Relaxed structures from a DFT study of CH3C(CH3)CH3 adsorbed on Si-terminated tetragonal WSi2(112)

They can include metastable forms and reference structures, such as a clean host or a free molecule. Learned potentials proposed many of the starting structures, and made any amorphous part.

A slab (C4H9Si60W24), relaxed in rev-vdW-DF2 with the first 48 atoms held:
97
Lattice="12.8777 0 0 -3.2607 9.6582 0 0 0 25" pbc="T T F"
Si 3.079 3.092 6
Si 9.518 3.092 6
Si -0.154 6.311 6
Si 6.285 6.311 6
Si 3.051 9.531 6
Si 9.49 9.531 6
Si 5.51 2.3 6.67
Si 11.949 2.3 6.67
Si 2.276 5.519 6.67
Si 8.715 5.519 6.67
Si -0.957 8.739 6.67
Si 5.482 8.739 6.67
W 1.479 1.485 7.322
W 7.918 1.485 7.322
W 4.685 4.705 7.322
W 11.124 4.705 7.322
W 1.451 7.924 7.322
W 7.89 7.924 7.322
Si 3.887 0.671 7.973
Si 10.326 0.671 7.973
Si 0.654 3.89 7.973
Si 7.093 3.89 7.973
Si 3.86 7.109 7.973
Si 10.299 7.109 7.973
Si 3.085 3.098 8.643
Si 9.524 3.098 8.643
Si -0.148 6.317 8.643
Si 6.29 6.317 8.643
Si 3.057 9.537 8.643
Si 9.496 9.537 8.643
W 5.493 2.283 9.294
W 11.932 2.283 9.294
W 2.26 5.503 9.294
W 8.699 5.503 9.294
W -0.973 8.722 9.294
W 5.465 8.722 9.294
Si 1.462 1.468 9.946
Si 7.901 1.468 9.946
Si 4.668 4.688 9.946
Si 11.107 4.688 9.946
Si 1.435 7.907 9.946
Si 7.874 7.907 9.946
Si 3.893 0.676 10.616
Si 10.332 0.676 10.616
Si 0.66 3.896 10.616
Si 7.099 3.896 10.616
Si 3.866 7.115 10.616
Si 10.304 7.115 10.616
W 3.086 3.087 11.26
W 9.517 3.091 11.274
W -0.16 6.316 11.264
W 6.285 6.309 11.27
W 3.049 9.529 11.27
W 9.49 9.53 11.272
Si 5.502 2.3 11.88
Si 11.948 2.298 11.885
Si 2.277 5.517 11.876
Si 8.712 5.517 11.878
Si -0.965 8.741 11.877
Si 5.474 8.738 11.877
Si 1.455 1.467 12.796
Si 7.901 1.456 12.764
Si 4.669 4.676 12.766
Si 11.114 4.671 12.778
Si 1.432 7.894 12.754
Si 7.876 7.894 12.762
W 3.912 0.7 13.178
W 10.349 0.698 13.168
W 0.683 3.917 13.157
W 7.125 3.921 13.179
W 3.887 7.14 13.183
W 10.327 7.143 13.184
Si 9.539 3.043 13.885
Si 3.081 3.058 13.875
Si -0.151 6.264 13.877
Si 6.289 6.272 13.884
Si 3.054 9.49 13.886
Si 9.477 9.516 13.875
Si 5.695 2.221 14.384
Si 8.89 5.449 14.378
Si 2.395 5.466 14.37
Si -0.79 8.671 14.378
Si 5.674 8.669 14.37
Si 12.116 2.246 14.526
C -0.755 2.285 16.477
H 1.421 2.6 16.531
H -0.38 4.449 16.538
H 10.771 4.015 16.624
H 11.322 0.258 16.737
H 0.936 0.89 16.665
H 10.078 1.53 16.744
C 0.661 1.919 16.946
C -1.094 3.711 16.937
C 11.109 1.292 17.052
H 0.713 1.991 18.047
H -1.054 3.761 18.039
H 11.148 1.323 18.156

A slab (C4H9Si60W24), relaxed in rev-vdW-DF2 with the first 48 atoms held:
97
Lattice="12.8777 0 0 -3.2607 9.6582 0 0 0 25" pbc="T T F"
Si 3.079 3.092 6
Si 9.518 3.092 6
Si -0.154 6.311 6
Si 6.285 6.311 6
Si 3.051 9.531 6
Si 9.49 9.531 6
Si 5.51 2.3 6.67
Si 11.949 2.3 6.67
Si 2.276 5.519 6.67
Si 8.715 5.519 6.67
Si -0.957 8.739 6.67
Si 5.482 8.739 6.67
W 1.479 1.485 7.322
W 7.918 1.485 7.322
W 4.685 4.705 7.322
W 11.124 4.705 7.322
W 1.451 7.924 7.322
W 7.89 7.924 7.322
Si 3.887 0.671 7.973
Si 10.326 0.671 7.973
Si 0.654 3.89 7.973
Si 7.093 3.89 7.973
Si 3.86 7.109 7.973
Si 10.299 7.109 7.973
Si 3.085 3.098 8.643
Si 9.524 3.098 8.643
Si -0.148 6.317 8.643
Si 6.29 6.317 8.643
Si 3.057 9.537 8.643
Si 9.496 9.537 8.643
W 5.493 2.283 9.294
W 11.932 2.283 9.294
W 2.26 5.503 9.294
W 8.699 5.503 9.294
W -0.973 8.722 9.294
W 5.465 8.722 9.294
Si 1.462 1.468 9.946
Si 7.901 1.468 9.946
Si 4.668 4.688 9.946
Si 11.107 4.688 9.946
Si 1.435 7.907 9.946
Si 7.874 7.907 9.946
Si 3.893 0.676 10.616
Si 10.332 0.676 10.616
Si 0.66 3.896 10.616
Si 7.099 3.896 10.616
Si 3.866 7.115 10.616
Si 10.304 7.115 10.616
W 3.086 3.087 11.26
W 9.517 3.091 11.273
W -0.16 6.316 11.264
W 6.285 6.309 11.27
W 3.048 9.529 11.271
W 9.49 9.53 11.272
Si 5.501 2.3 11.88
Si 11.948 2.298 11.885
Si 2.277 5.517 11.876
Si 8.712 5.517 11.877
Si -0.965 8.741 11.877
Si 5.473 8.737 11.877
Si 1.455 1.467 12.795
Si 7.901 1.455 12.763
Si 4.669 4.675 12.766
Si 11.115 4.671 12.778
Si 1.433 7.894 12.754
Si 7.876 7.894 12.762
W 3.912 0.7 13.178
W 10.349 0.698 13.168
W 0.683 3.916 13.157
W 7.126 3.921 13.179
W 3.887 7.14 13.183
W 10.328 7.143 13.184
Si 9.539 3.042 13.884
Si 3.082 3.057 13.874
Si -0.149 6.262 13.878
Si 6.289 6.27 13.884
Si 3.054 9.489 13.886
Si 9.478 9.514 13.875
Si 5.699 2.217 14.384
Si 8.897 5.443 14.377
Si 2.4 5.462 14.369
Si -0.783 8.665 14.378
Si 5.679 8.665 14.369
Si -0.755 2.238 14.525
C -0.745 2.268 16.475
H 1.394 2.772 16.539
H -0.564 4.457 16.531
H 1.063 1.022 16.62
H 11.507 0.179 16.732
H 10.161 1.341 16.736
H 10.637 3.868 16.667
C 0.699 2.014 16.933
C -1.196 3.657 16.948
C 11.206 1.192 17.047
H 0.747 2.057 18.036
H -1.128 3.711 18.049
H 11.241 1.225 18.151
